Relaxed point defects in CaSnTeO6 (P312)

Each is one defect in a periodic cell, named by the atoms that it adds and removes. Nearby atoms may have rearranged, and its site needn't be the most stable one. Unless it was free, the lattice is the bulk crystal's, which may come from another functional.

One interstitial Sn atom (Ca8O48Sn9Te8, charge +4), loosely relaxed in r2SCAN:
73
Lattice="0 0 -10.0131 -5.2821 -9.1489 0 -10.5642 0 0" pbc="T T T"
Sn -10.567 -6.121 -10.008
Ca -2.903 -4.451 -10.005
Ca -7.668 -4.443 -10.008
Ca -5.29 -0.32 -10.008
Ca -10.568 -0.025 -10.007
O -7.285 -9.057 -8.652
O -14.755 -7.495 -8.654
O -9.664 -1.811 -8.653
O -12.47 -9.07 -8.598
O -9.66 -7.41 -8.618
O -12.141 -6.265 -8.617
O -7.068 -6.29 -8.598
O -9.906 -4.689 -8.618
O -4.662 -4.504 -8.595
O -12.17 -3.002 -8.599
O -6.838 -2.895 -8.595
O -4.357 -1.812 -8.596
Te -13.222 -7.683 -7.525
Te -7.893 -7.634 -7.525
Sn -5.272 -6.127 -7.515
Te -5.285 -3.07 -7.463
Te -10.594 -3.047 -7.526
Sn -7.94 -1.558 -7.514
Sn -2.647 -1.53 -7.517
Sn -10.571 -6.122 -7.089
O -13.948 -9.095 -6.461
O -8.699 -9.033 -6.506
O -6.307 -7.558 -6.46
O -14.026 -6.285 -6.503
O -8.981 -3.047 -6.503
O -11.454 -1.711 -6.462
O -11.67 -7.597 -6.352
O -8.745 -6.337 -6.351
O -5.948 -4.526 -6.398
O -11.297 -4.431 -6.352
O -3.694 -2.916 -6.398
O -6.216 -1.77 -6.397
Ca -7.813 -4.532 -5.001
Ca -2.763 -4.53 -5.002
Ca -5.284 -0.154 -5.001
Ca -10.569 -0.022 -5.001
O -9.84 -4.433 -3.651
O -9.469 -7.599 -3.65
O -12.397 -6.335 -3.648
O -4.627 -4.531 -3.607
O -6.877 -2.916 -3.609
O -4.353 -1.775 -3.609
O -7.192 -9.097 -3.541
O -12.436 -9.031 -3.501
O -14.831 -7.561 -3.54
O -7.115 -6.285 -3.496
O -12.155 -3.05 -3.498
O -9.682 -1.712 -3.543
Sn -10.568 -6.123 -2.915
Te -7.92 -7.684 -2.475
Te -13.245 -7.638 -2.475
Sn -5.304 -6.129 -2.487
Te -5.286 -3.073 -2.543
Te -10.542 -3.047 -2.477
Sn -2.632 -1.562 -2.487
Sn -7.922 -1.528 -2.491
O -8.669 -9.073 -1.404
O -11.48 -7.411 -1.384
O -14.073 -6.296 -1.404
O -8.998 -6.268 -1.385
O -11.227 -4.689 -1.386
O -5.914 -4.505 -1.41
O -8.963 -3.001 -1.407
O -3.733 -2.902 -1.409
O -6.213 -1.813 -1.411
O -13.851 -9.062 -1.349
O -6.383 -7.499 -1.349
O -11.471 -1.812 -1.348

One interstitial Sn atom (Ca8O48Sn9Te8, charge +2), loosely relaxed in r2SCAN:
73
Lattice="0 0 -10.0131 -5.2821 -9.1489 0 -10.5642 0 0" pbc="T T T"
O -7.304 -9.081 -8.581
O -12.516 -8.962 -8.62
O -14.706 -7.555 -8.622
O -9.529 -7.53 -8.564
O -12.393 -6.361 -8.62
O -7.029 -6.322 -8.619
O -9.883 -4.477 -8.619
O -4.561 -4.487 -8.564
O -12.136 -2.86 -8.579
O -6.857 -2.928 -8.619
O -4.331 -1.785 -8.579
O -9.68 -1.707 -8.565
Te -7.919 -7.622 -7.493
Sn -10.53 -6.087 -7.531
Sn -5.31 -6.077 -7.533
Te -10.564 -3.055 -7.494
Te -5.286 -3.048 -7.492
Sn -7.929 -1.564 -7.532
Sn -2.641 -1.525 -7.423
Te -13.205 -7.626 -7.307
O -6.279 -7.54 -6.476
O -11.312 -4.516 -6.474
O -6.179 -1.671 -6.473
O -13.91 -9.102 -6.391
O -8.589 -9.041 -6.37
O -11.574 -7.498 -6.39
O -14.132 -6.278 -6.391
O -8.798 -6.287 -6.422
O -6.003 -4.478 -6.422
O -8.968 -2.963 -6.423
O -3.722 -2.919 -6.369
O -11.457 -1.765 -6.371
Ca -7.924 -4.574 -4.959
Ca -2.646 -4.475 -5.011
Ca -0.082 -0.054 -5.011
Ca -5.194 -0.044 -5.011
O -4.358 -7.309 -3.891
O -12.07 -6.292 -3.897
O -7.338 -0.119 -3.893
O -7.213 -9.046 -3.634
O -7 -6.265 -3.556
O -9.847 -4.525 -3.554
O -12.151 -2.951 -3.631
O -6.918 -2.929 -3.555
O -4.404 -1.722 -3.632
O -9.516 -7.569 -3.506
O -4.529 -4.455 -3.503
O -9.721 -1.695 -3.506
Te -13.203 -7.621 -3.141
Sn -2.64 -1.523 -2.594
Te -7.859 -7.613 -2.504
Te -10.586 -3.108 -2.503
Te -5.323 -2.998 -2.503
Sn -10.525 -6.146 -2.414
Sn -5.258 -6.041 -2.414
Sn -7.984 -1.533 -2.415
O -8.459 -9.073 -1.404
O -6.234 -7.55 -1.443
O -8.74 -6.311 -1.388
O -11.346 -4.547 -1.443
O -6.008 -4.413 -1.388
O -9.019 -2.994 -1.386
O -3.758 -2.784 -1.402
O -11.552 -1.858 -1.404
O -6.19 -1.622 -1.442
O -11.408 -7.525 -1.122
O -3.621 -6.117 -1.125
O -8.736 -0.072 -1.13
Sn -13.203 -7.622 -0.211
Ca -7.923 -4.574 -0.004
Ca -2.699 -4.23 -0.021
Ca -0.266 -0.217 -0.018
Ca -4.955 -0.123 -0.02

One interstitial Sn atom (Ca8O48Sn9Te8, charge +3, atomic moments summing to 0.9 μB), loosely relaxed in r2SCAN:
73
Lattice="0 0 -10.0131 -5.2821 -9.1489 0 -10.5642 0 0" pbc="T T T"
Ca -7.923 -4.574 -10.011
O -7.321 -9.081 -8.598
O -12.512 -8.957 -8.604
O -14.704 -7.557 -8.605
O -9.552 -7.527 -8.569
O -12.396 -6.358 -8.605
O -7.035 -6.326 -8.625
O -9.882 -4.468 -8.624
O -4.551 -4.509 -8.568
O -6.851 -2.93 -8.625
O -12.127 -2.845 -8.596
O -4.322 -1.801 -8.597
O -9.666 -1.686 -8.569
Te -7.928 -7.626 -7.504
Sn -10.516 -6.07 -7.519
Sn -5.331 -6.073 -7.519
Te -5.279 -3.053 -7.503
Te -10.563 -3.044 -7.504
Sn -7.922 -1.58 -7.52
Sn -2.641 -1.525 -7.428
Te -13.205 -7.624 -7.245
O -6.285 -7.551 -6.483
O -11.317 -4.505 -6.481
O -6.166 -1.669 -6.482
O -13.888 -9.117 -6.357
O -8.595 -9.043 -6.381
O -11.57 -7.468 -6.356
O -14.157 -6.287 -6.356
O -8.792 -6.29 -6.424
O -6.004 -4.47 -6.423
O -8.974 -2.963 -6.424
O -3.718 -2.922 -6.38
O -11.457 -1.758 -6.382
Ca -7.924 -4.574 -4.98
Ca -2.647 -4.465 -5.01
Ca -0.09 -0.06 -5.01
Ca -5.184 -0.048 -5.01
O -4.336 -7.364 -3.792
O -12.132 -6.282 -3.79
O -7.298 -0.073 -3.792
O -7.224 -9.043 -3.634
O -7.028 -6.271 -3.563
O -9.841 -4.5 -3.562
O -6.899 -2.951 -3.562
O -12.143 -2.945 -3.632
O -4.402 -1.733 -3.632
O -9.531 -7.562 -3.513
O -4.528 -4.471 -3.511
O -9.708 -1.687 -3.513
Te -13.204 -7.623 -2.998
Sn -2.641 -1.523 -2.6
Te -7.881 -7.621 -2.504
Te -10.583 -3.086 -2.502
Te -5.305 -3.013 -2.502
Sn -10.505 -6.111 -2.443
Sn -5.299 -6.041 -2.446
Sn -7.963 -1.568 -2.446
O -8.47 -9.08 -1.407
O -6.253 -7.537 -1.44
O -8.768 -6.327 -1.374
O -11.324 -4.538 -1.438
O -5.981 -4.43 -1.374
O -9.018 -2.964 -1.374
O -3.746 -2.792 -1.405
O -11.552 -1.845 -1.406
O -6.193 -1.647 -1.439
O -13.982 -9.079 -1.294
O -11.554 -7.569 -1.294
O -14.075 -6.225 -1.296
Sn -13.204 -7.624 -0.097
Ca -2.676 -4.213 -0.024
Ca -4.951 -0.152 -0.024
Ca -0.295 -0.208 -0.024

One interstitial Sn atom (Ca8O48Sn9Te8, charge +1, atomic moments summing to 0.9 μB), loosely relaxed in r2SCAN:
73
Lattice="0 0 -10.0131 -5.2821 -9.1489 0 -10.5642 0 0" pbc="T T T"
O -12.485 -9.025 -8.676
O -14.776 -7.546 -8.675
O -12.351 -6.3 -8.678
O -7.299 -9.081 -8.587
O -9.512 -7.533 -8.588
O -7.03 -6.318 -8.64
O -9.878 -4.474 -8.639
O -4.564 -4.471 -8.588
O -12.139 -2.863 -8.586
O -6.859 -2.93 -8.641
O -4.332 -1.779 -8.587
O -9.693 -1.716 -8.588
Sn -10.542 -6.092 -7.567
Sn -5.298 -6.083 -7.566
Sn -7.928 -1.546 -7.568
Te -7.914 -7.611 -7.507
Te -10.558 -3.062 -7.507
Te -5.297 -3.048 -7.508
Sn -2.641 -1.524 -7.438
Te -13.205 -7.624 -7.161
O -6.285 -7.537 -6.485
O -8.785 -6.266 -6.455
O -11.307 -4.511 -6.485
O -6.026 -4.476 -6.455
O -8.956 -2.98 -6.455
O -6.178 -1.676 -6.485
O -8.583 -9.037 -6.381
O -3.728 -2.912 -6.381
O -11.459 -1.771 -6.381
O -11.45 -7.47 -6.322
O -3.651 -6.182 -6.322
O -8.667 -0.07 -6.323
Ca -7.923 -4.573 -4.982
Ca -2.643 -4.46 -5.016
Ca -5.183 -0.055 -5.016
Ca -0.096 -0.059 -5.016
O -4.371 -7.348 -3.859
O -12.102 -6.263 -3.86
O -7.296 -0.112 -3.859
O -7.232 -9.049 -3.625
O -7.012 -6.268 -3.552
O -9.845 -4.516 -3.551
O -12.143 -2.935 -3.623
O -6.911 -2.937 -3.551
O -4.393 -1.738 -3.623
O -9.528 -7.559 -3.511
O -4.534 -4.471 -3.511
O -9.706 -1.69 -3.51
Te -13.204 -7.624 -3.082
Sn -2.641 -1.524 -2.567
Te -7.882 -7.611 -2.501
Te -10.573 -3.091 -2.499
Te -5.313 -3.02 -2.499
Sn -10.543 -6.138 -2.414
Sn -5.259 -6.061 -2.414
Sn -7.967 -1.523 -2.413
O -8.493 -9.071 -1.403
O -6.261 -7.553 -1.439
O -8.756 -6.304 -1.389
O -11.334 -4.523 -1.439
O -6.009 -4.432 -1.388
O -9.003 -2.988 -1.388
O -3.742 -2.819 -1.401
O -11.532 -1.831 -1.401
O -6.174 -1.646 -1.438
O -11.434 -7.524 -1.143
O -3.611 -6.141 -1.144
O -8.722 -0.059 -1.14
Sn -13.204 -7.624 -0.117
Ca -7.923 -4.574 0
Ca -2.676 -4.276 -0.001
Ca -0.241 -0.179 -0.001
Ca -5.004 -0.117 -0.001

O in place of one Ca atom (Ca7O49Sn8Te8, charge +2), loosely relaxed in r2SCAN:
72
Lattice="0 0 -10.0131 -5.2821 -9.1489 0 -10.5642 0 0" pbc="T T T"
Ca -10.618 -9.103 -9.978
Ca -7.939 -4.571 -10
O -1.725 -0.357 -9.341
O -12.464 -9.063 -8.571
O -14.77 -7.495 -8.601
O -12.303 -6.31 -8.592
O -7.028 -6.303 -8.579
O -4.564 -4.451 -8.618
O -12.122 -3.044 -8.594
O -6.881 -2.938 -8.609
O -9.64 -1.842 -8.634
O -4.367 -1.719 -8.582
O -9.453 -7.477 -8.521
O -9.819 -4.557 -8.508
Sn -5.202 -6.094 -7.559
Te -13.221 -7.645 -7.517
Te -10.51 -3.08 -7.486
Te -5.313 -3.061 -7.516
Sn -2.636 -1.694 -7.521
Sn -7.931 -1.509 -7.536
Te -7.952 -7.404 -7.359
Sn -10.647 -6.092 -7.445
O -8.424 -9.088 -6.653
O -5.99 -4.523 -6.463
O -11.448 -1.689 -6.494
O -13.921 -9.076 -6.426
O -11.616 -7.541 -6.405
O -6.313 -7.489 -6.427
O -14.072 -6.3 -6.403
O -11.297 -4.446 -6.375
O -3.721 -2.967 -6.393
O -8.959 -2.91 -6.375
O -6.19 -1.747 -6.421
O -8.892 -6.247 -6.257
Ca -15.816 -9.122 -4.984
Ca -2.713 -4.611 -4.963
Ca -7.818 -4.485 -4.965
Ca -5.384 -0.03 -4.978
O -9.856 -4.509 -3.655
O -12.51 -9.026 -3.572
O -14.811 -7.49 -3.575
O -9.513 -7.546 -3.592
O -12.321 -6.273 -3.582
O -7.024 -6.289 -3.619
O -4.644 -4.465 -3.58
O -4.445 -1.719 -3.583
O -7.221 -9.066 -3.529
O -6.931 -2.884 -3.519
O -9.694 -1.666 -3.497
O -12.118 -2.805 -3.383
Te -10.442 -3.12 -2.55
Te -13.229 -7.597 -2.469
Te -7.922 -7.564 -2.5
Sn -10.583 -6.129 -2.526
Sn -5.288 -6.1 -2.465
Te -5.327 -3.054 -2.466
Sn -2.772 -1.448 -2.471
Sn -7.905 -1.439 -2.401
O -8.843 -6.233 -1.453
O -13.87 -9.002 -1.365
O -8.679 -8.984 -1.378
O -11.613 -7.466 -1.394
O -6.391 -7.458 -1.388
O -14.088 -6.226 -1.433
O -6.014 -4.482 -1.386
O -11.223 -4.435 -1.42
O -8.97 -2.925 -1.383
O -3.698 -2.923 -1.413
O -6.15 -1.707 -1.36
O -1.077 -1.623 -0.997
O -0.738 -0.623 -0.084
Ca -13.212 -4.623 -0.019

O in place of one Ca atom (Ca7O49Sn8Te8, charge -2), loosely relaxed in r2SCAN:
72
Lattice="0 0 -10.0131 -5.2821 -9.1489 0 -10.5642 0 0" pbc="T T T"
Ca -10.528 -9.127 -10.002
O -0.937 -0.105 -9.219
O -7.525 -9.115 -8.745
O -9.548 -1.879 -8.666
O -14.707 -7.441 -8.627
O -12.293 -6.262 -8.563
O -9.854 -4.532 -8.57
O -4.56 -4.496 -8.597
O -6.858 -2.971 -8.596
O -4.398 -1.751 -8.57
O -12.418 -9.046 -8.547
O -9.595 -7.478 -8.545
O -7.077 -6.243 -8.548
O -12.17 -3.002 -8.545
Sn -5.265 -6.149 -7.56
Te -13.207 -7.611 -7.511
Te -7.98 -7.582 -7.46
Te -5.286 -3.085 -7.504
Te -10.519 -3.032 -7.539
Sn -2.643 -1.572 -7.476
Sn -7.918 -1.525 -7.54
Sn -10.595 -6.068 -7.445
O -6.316 -7.555 -6.451
O -11.42 -1.672 -6.474
O -13.905 -9.068 -6.44
O -8.647 -9.1 -6.394
O -11.629 -7.495 -6.377
O -14.106 -6.301 -6.385
O -5.977 -4.531 -6.435
O -11.253 -4.435 -6.391
O -3.695 -2.975 -6.398
O -8.955 -2.931 -6.386
O -6.181 -1.759 -6.417
O -8.838 -6.288 -6.348
Ca -13.211 -4.601 -4.989
Ca -7.904 -4.525 -4.988
Ca -10.534 0 -5
Ca -5.302 -0.021 -4.989
O -12.5 -9.069 -3.613
O -7.19 -9.046 -3.586
O -14.799 -7.514 -3.581
O -9.499 -7.509 -3.621
O -12.311 -6.325 -3.609
O -7.029 -6.266 -3.643
O -9.88 -4.491 -3.63
O -4.583 -4.476 -3.581
O -12.171 -2.941 -3.644
O -6.861 -2.903 -3.58
O -9.662 -1.727 -3.595
O -4.36 -1.713 -3.576
Te -13.202 -7.643 -2.488
Te -7.901 -7.594 -2.514
Sn -10.565 -6.109 -2.538
Sn -5.285 -6.101 -2.486
Te -10.579 -3.058 -2.524
Te -5.269 -3.03 -2.495
Sn -7.94 -1.508 -2.461
Sn -2.594 -1.505 -2.472
O -8.662 -9.032 -1.464
O -14.059 -6.251 -1.454
O -8.948 -3.011 -1.475
O -13.838 -9.047 -1.4
O -11.58 -7.513 -1.43
O -6.384 -7.406 -1.413
O -8.84 -6.274 -1.444
O -11.273 -4.522 -1.449
O -5.984 -4.459 -1.414
O -3.677 -2.933 -1.41
O -11.462 -1.817 -1.419
O -6.156 -1.707 -1.407
Ca -13.178 -4.579 -0.006
Ca -7.948 -4.577 -0.007

O in place of one Ca atom (Ca7O49Sn8Te8, charge -4), loosely relaxed in r2SCAN:
72
Lattice="0 0 -10.0131 -5.2821 -9.1489 0 -10.5642 0 0" pbc="T T T"
Ca -13.186 -4.585 -9.974
Ca -7.937 -4.611 -9.976
Ca -10.469 -9.102 -9.948
O -2.444 -0.478 -9.189
O -9.728 -7.315 -8.858
O -12.444 -9.048 -8.554
O -6.48 -9.022 -8.556
O -14.702 -7.433 -8.587
O -6.927 -6.093 -8.588
O -9.834 -4.464 -8.59
O -4.551 -4.462 -8.578
O -6.923 -2.981 -8.558
O -9.636 -1.8 -8.583
O -4.512 -1.758 -8.553
O -12.333 -6.22 -8.536
O -12.168 -3.078 -8.511
Te -7.828 -7.627 -7.591
Te -13.18 -7.598 -7.495
Sn -10.522 -6.103 -7.524
Sn -5.222 -6.101 -7.505
Te -10.538 -3.061 -7.492
Te -5.321 -3.072 -7.479
Sn -2.648 -1.58 -7.51
Sn -7.95 -1.505 -7.521
O -13.908 -9.043 -6.412
O -11.587 -7.531 -6.41
O -14.038 -6.274 -6.356
O -8.85 -6.23 -6.39
O -11.222 -4.503 -6.389
O -5.972 -4.489 -6.379
O -3.71 -3.019 -6.423
O -8.951 -2.929 -6.361
O -11.452 -1.785 -6.389
O -6.222 -1.747 -6.386
O -6.221 -7.401 -6.328
O -3.281 -0.18 -6.248
Ca -5.326 -9.129 -5.083
Ca -7.937 -4.611 -5.062
Ca -5.195 -0.029 -5.068
Ca -13.172 -4.553 -5.034
O -9.488 -7.455 -3.676
O -12.461 -9.073 -3.63
O -7.171 -9.044 -3.583
O -14.791 -7.539 -3.584
O -12.312 -6.305 -3.622
O -6.995 -6.26 -3.638
O -9.885 -4.457 -3.623
O -4.549 -4.499 -3.564
O -6.86 -2.95 -3.579
O -12.172 -2.93 -3.607
O -9.67 -1.7 -3.591
O -4.359 -1.746 -3.58
Te -7.909 -7.583 -2.556
Sn -10.561 -6.089 -2.551
Te -13.181 -7.649 -2.515
Sn -5.265 -6.126 -2.477
Te -5.262 -3.055 -2.495
Te -10.572 -3.031 -2.506
Sn -7.918 -1.52 -2.496
Sn -2.61 -1.49 -2.46
O -8.747 -9.001 -1.568
O -11.567 -7.506 -1.461
O -14.043 -6.274 -1.454
O -8.809 -6.23 -1.508
O -8.945 -2.986 -1.462
O -13.806 -9.059 -1.422
O -6.394 -7.442 -1.428
O -11.273 -4.505 -1.447
O -5.965 -4.484 -1.409
O -3.674 -2.933 -1.4
O -11.468 -1.785 -1.409
O -6.153 -1.729 -1.418

O in place of one Ca atom (Ca7O49Sn8Te8, charge +3, atomic moments summing to 0.8 μB), loosely relaxed in r2SCAN:
72
Lattice="0 0 -10.0131 -5.2821 -9.1489 0 -10.5642 0 0" pbc="T T T"
Ca -10.578 -9.119 -9.971
Ca -7.936 -4.571 -9.991
O -1.73 -0.367 -9.339
O -12.494 -9.056 -8.599
O -14.787 -7.498 -8.6
O -12.319 -6.31 -8.583
O -7.027 -6.308 -8.578
O -4.565 -4.457 -8.609
O -12.123 -3.056 -8.586
O -6.878 -2.93 -8.616
O -9.644 -1.851 -8.631
O -4.366 -1.722 -8.588
O -9.458 -7.486 -8.525
O -9.823 -4.558 -8.514
Te -13.229 -7.635 -7.509
Sn -10.637 -6.094 -7.453
Sn -5.218 -6.079 -7.538
Te -10.516 -3.089 -7.483
Te -5.314 -3.056 -7.518
Sn -2.633 -1.695 -7.529
Sn -7.941 -1.518 -7.544
Te -7.953 -7.411 -7.364
O -8.424 -9.093 -6.649
O -5.999 -4.507 -6.453
O -11.453 -1.703 -6.488
O -13.942 -9.071 -6.442
O -11.622 -7.559 -6.419
O -6.311 -7.494 -6.43
O -14.081 -6.304 -6.386
O -11.293 -4.461 -6.37
O -8.964 -2.909 -6.372
O -3.73 -2.95 -6.392
O -6.196 -1.725 -6.439
O -8.895 -6.258 -6.261
Ca -2.701 -4.554 -4.97
Ca -7.835 -4.496 -4.971
Ca -5.337 -0.04 -4.99
Ca -0.017 -0.009 -5.002
O -12.516 -9.023 -3.566
O -9.517 -7.53 -3.593
O -12.308 -6.255 -3.598
O -7.017 -6.289 -3.615
O -9.853 -4.482 -3.638
O -4.62 -4.485 -3.562
O -4.426 -1.729 -3.588
O -7.222 -9.06 -3.532
O -14.819 -7.544 -3.536
O -6.904 -2.897 -3.542
O -9.691 -1.638 -3.469
O -12.108 -2.797 -3.381
Te -13.193 -7.564 -2.503
Te -7.922 -7.566 -2.503
Sn -10.561 -6.105 -2.52
Te -10.446 -3.102 -2.52
Te -5.308 -3.052 -2.469
Sn -2.762 -1.445 -2.46
Sn -5.304 -6.094 -2.443
Sn -7.883 -1.473 -2.436
O -13.918 -8.991 -1.376
O -8.68 -8.978 -1.39
O -11.619 -7.484 -1.407
O -6.391 -7.456 -1.38
O -14.077 -6.241 -1.44
O -8.837 -6.238 -1.444
O -6.005 -4.469 -1.38
O -11.221 -4.442 -1.409
O -8.955 -2.911 -1.374
O -3.698 -2.918 -1.403
O -6.154 -1.693 -1.375
O -1.086 -1.648 -1.002
O -0.744 -0.636 -0.094
Ca -13.216 -4.599 -0.013

O in place of one Ca atom (Ca7O49Sn8Te8, charge +1, atomic moments summing to 0.9 μB), loosely relaxed in r2SCAN:
72
Lattice="0 0 -10.0131 -5.2821 -9.1489 0 -10.5642 0 0" pbc="T T T"
Ca -10.616 -9.094 -9.998
Ca -7.944 -4.57 -10.005
O -1.734 -0.378 -9.304
O -12.456 -9.078 -8.563
O -14.755 -7.488 -8.603
O -12.282 -6.328 -8.586
O -7.012 -6.301 -8.583
O -4.554 -4.456 -8.611
O -12.101 -3.108 -8.568
O -6.869 -2.95 -8.598
O -9.618 -1.87 -8.601
O -4.364 -1.721 -8.6
O -9.442 -7.484 -8.536
O -9.784 -4.574 -8.488
Sn -5.189 -6.096 -7.551
Sn -2.6 -1.703 -7.583
Te -13.215 -7.658 -7.514
Te -10.493 -3.095 -7.465
Te -5.295 -3.052 -7.516
Sn -7.935 -1.526 -7.52
Te -7.932 -7.429 -7.386
Sn -10.624 -6.097 -7.436
O -8.408 -9.108 -6.679
O -5.973 -4.52 -6.456
O -11.448 -1.711 -6.48
O -13.92 -9.077 -6.416
O -11.603 -7.554 -6.409
O -6.296 -7.507 -6.442
O -14.053 -6.296 -6.4
O -3.698 -2.953 -6.41
O -6.176 -1.743 -6.42
O -8.861 -6.275 -6.269
O -11.263 -4.476 -6.344
O -8.946 -2.922 -6.331
Ca -15.836 -9.137 -4.977
Ca -2.701 -4.584 -4.963
Ca -7.837 -4.491 -4.956
Ca -5.364 -0.026 -4.972
O -7.251 -9.052 -3.555
O -12.511 -9.018 -3.581
O -14.821 -7.49 -3.578
O -9.532 -7.497 -3.624
O -12.337 -6.258 -3.585
O -7.038 -6.275 -3.637
O -9.868 -4.453 -3.623
O -4.649 -4.465 -3.579
O -4.443 -1.719 -3.589
O -6.934 -2.877 -3.52
O -9.719 -1.641 -3.466
O -12.141 -2.808 -3.39
Te -13.238 -7.59 -2.475
Te -7.945 -7.554 -2.511
Sn -10.588 -6.098 -2.538
Sn -5.312 -6.103 -2.468
Te -10.486 -3.079 -2.496
Te -5.322 -3.045 -2.467
Sn -2.771 -1.433 -2.457
Sn -7.915 -1.431 -2.404
O -8.86 -6.214 -1.459
O -13.863 -8.992 -1.367
O -8.729 -8.966 -1.423
O -11.621 -7.445 -1.407
O -6.422 -7.431 -1.401
O -14.102 -6.222 -1.437
O -6.021 -4.469 -1.39
O -11.239 -4.44 -1.402
O -8.974 -2.91 -1.37
O -3.71 -2.924 -1.408
O -6.16 -1.699 -1.365
O -1.123 -1.678 -1.043
O -0.747 -0.646 -0.096
Ca -13.205 -4.623 -0.014

O in place of one Ca atom (Ca7O49Sn8Te8, charge -1, atomic moments summing to 0.9 μB), loosely relaxed in r2SCAN:
72
Lattice="0 0 -10.0131 -5.2821 -9.1489 0 -10.5642 0 0" pbc="T T T"
O -6.165 -8.969 -9.358
O -7.328 -9.08 -8.692
O -12.429 -9.048 -8.555
O -14.707 -7.44 -8.612
O -12.272 -6.28 -8.576
O -7.057 -6.268 -8.554
O -9.834 -4.526 -8.564
O -4.566 -4.471 -8.6
O -12.159 -2.99 -8.57
O -6.875 -2.945 -8.609
O -9.628 -1.802 -8.619
O -4.382 -1.73 -8.567
O -9.505 -7.499 -8.546
Te -13.191 -7.615 -7.507
Sn -10.584 -6.079 -7.459
Sn -5.233 -6.118 -7.548
Te -5.311 -3.07 -7.507
Te -10.522 -3.045 -7.522
Sn -2.651 -1.629 -7.468
Sn -7.938 -1.511 -7.541
Te -7.947 -7.536 -7.439
O -8.579 -9.081 -6.495
O -6.306 -7.567 -6.475
O -11.441 -1.683 -6.465
O -13.903 -9.056 -6.43
O -11.599 -7.506 -6.392
O -14.083 -6.293 -6.388
O -6 -4.526 -6.446
O -11.263 -4.45 -6.403
O -3.724 -2.976 -6.383
O -8.955 -2.931 -6.392
O -6.193 -1.748 -6.422
O -8.834 -6.283 -6.337
Ca -13.216 -4.607 -4.962
Ca -7.91 -4.516 -4.957
Ca -10.529 -0.022 -4.97
Ca -5.313 -0.029 -4.977
O -12.504 -9.078 -3.607
O -7.22 -9.066 -3.599
O -14.804 -7.524 -3.581
O -9.514 -7.529 -3.62
O -12.315 -6.333 -3.608
O -7.032 -6.292 -3.636
O -9.882 -4.493 -3.616
O -4.601 -4.489 -3.583
O -12.173 -2.951 -3.635
O -6.878 -2.912 -3.568
O -9.672 -1.737 -3.582
O -4.382 -1.725 -3.578
Te -13.207 -7.649 -2.488
Te -7.919 -7.617 -2.519
Sn -10.569 -6.114 -2.539
Sn -5.288 -6.118 -2.483
Te -10.591 -3.062 -2.505
Te -5.284 -3.048 -2.49
Sn -7.949 -1.511 -2.451
Sn -2.621 -1.528 -2.485
O -14.068 -6.263 -1.45
O -8.649 -9.053 -1.436
O -13.849 -9.048 -1.392
O -11.587 -7.514 -1.427
O -6.389 -7.448 -1.42
O -8.841 -6.29 -1.445
O -11.272 -4.529 -1.436
O -5.994 -4.482 -1.41
O -8.966 -3.001 -1.449
O -3.692 -2.95 -1.41
O -11.489 -1.814 -1.414
O -6.168 -1.726 -1.396
Ca -10.575 -9.135 -0.021
Ca -13.183 -4.594 -0.027
Ca -7.947 -4.579 -0.034

O in place of one Ca atom (Ca7O49Sn8Te8, charge -3, atomic moments summing to 0.9 μB), loosely relaxed in r2SCAN:
72
Lattice="0 0 -10.0131 -5.2821 -9.1489 0 -10.5642 0 0" pbc="T T T"
Ca -10.412 -9.121 -9.955
Ca -13.195 -4.622 -9.998
Ca -7.929 -4.62 -9.996
O -2.518 -0.535 -9.236
O -6.762 -8.778 -8.736
O -9.535 -7.405 -8.654
O -12.421 -9.064 -8.569
O -14.684 -7.425 -8.607
O -12.248 -6.28 -8.577
O -9.83 -4.497 -8.566
O -4.563 -4.474 -8.562
O -9.669 -1.796 -8.611
O -4.547 -1.792 -8.562
O -6.973 -6.083 -8.495
O -12.186 -3.118 -8.53
O -6.953 -3.014 -8.547
Sn -2.696 -1.628 -7.552
Sn -7.966 -1.51 -7.552
Te -13.16 -7.614 -7.517
Te -7.852 -7.558 -7.476
Sn -10.528 -6.092 -7.465
Sn -5.199 -6.112 -7.491
Te -10.556 -3.057 -7.512
Te -5.354 -3.091 -7.466
O -11.488 -1.722 -6.472
O -13.897 -9.046 -6.436
O -11.573 -7.543 -6.409
O -13.996 -6.268 -6.389
O -11.239 -4.48 -6.377
O -3.736 -2.983 -6.402
O -8.99 -2.9 -6.371
O -6.252 -1.763 -6.386
O -3.322 -0.074 -6.421
O -6.177 -7.456 -6.329
O -8.85 -6.229 -6.319
O -5.959 -4.513 -6.35
Ca -13.187 -4.551 -5.005
Ca -7.925 -4.524 -5.013
Ca -10.546 -0.024 -5.042
Ca -5.234 -0.045 -5.042
O -9.496 -7.46 -3.685
O -7.006 -6.242 -3.651
O -12.451 -9.073 -3.614
O -7.183 -9.044 -3.625
O -14.778 -7.538 -3.587
O -12.31 -6.305 -3.614
O -9.868 -4.46 -3.612
O -4.546 -4.494 -3.566
O -12.145 -2.923 -3.618
O -6.845 -2.932 -3.563
O -9.636 -1.716 -3.581
O -4.344 -1.748 -3.587
Te -7.907 -7.582 -2.579
Sn -10.56 -6.091 -2.553
Te -13.175 -7.649 -2.502
Sn -5.266 -6.126 -2.493
Te -5.245 -3.051 -2.486
Te -10.555 -3.034 -2.495
Sn -7.9 -1.514 -2.461
Sn -2.589 -1.492 -2.474
O -8.731 -9.004 -1.59
O -6.392 -7.448 -1.453
O -14.05 -6.276 -1.453
O -8.819 -6.259 -1.49
O -13.808 -9.054 -1.408
O -11.558 -7.503 -1.442
O -11.266 -4.503 -1.441
O -5.953 -4.484 -1.407
O -8.93 -2.991 -1.444
O -3.65 -2.935 -1.403
O -11.449 -1.772 -1.415
O -6.123 -1.72 -1.401
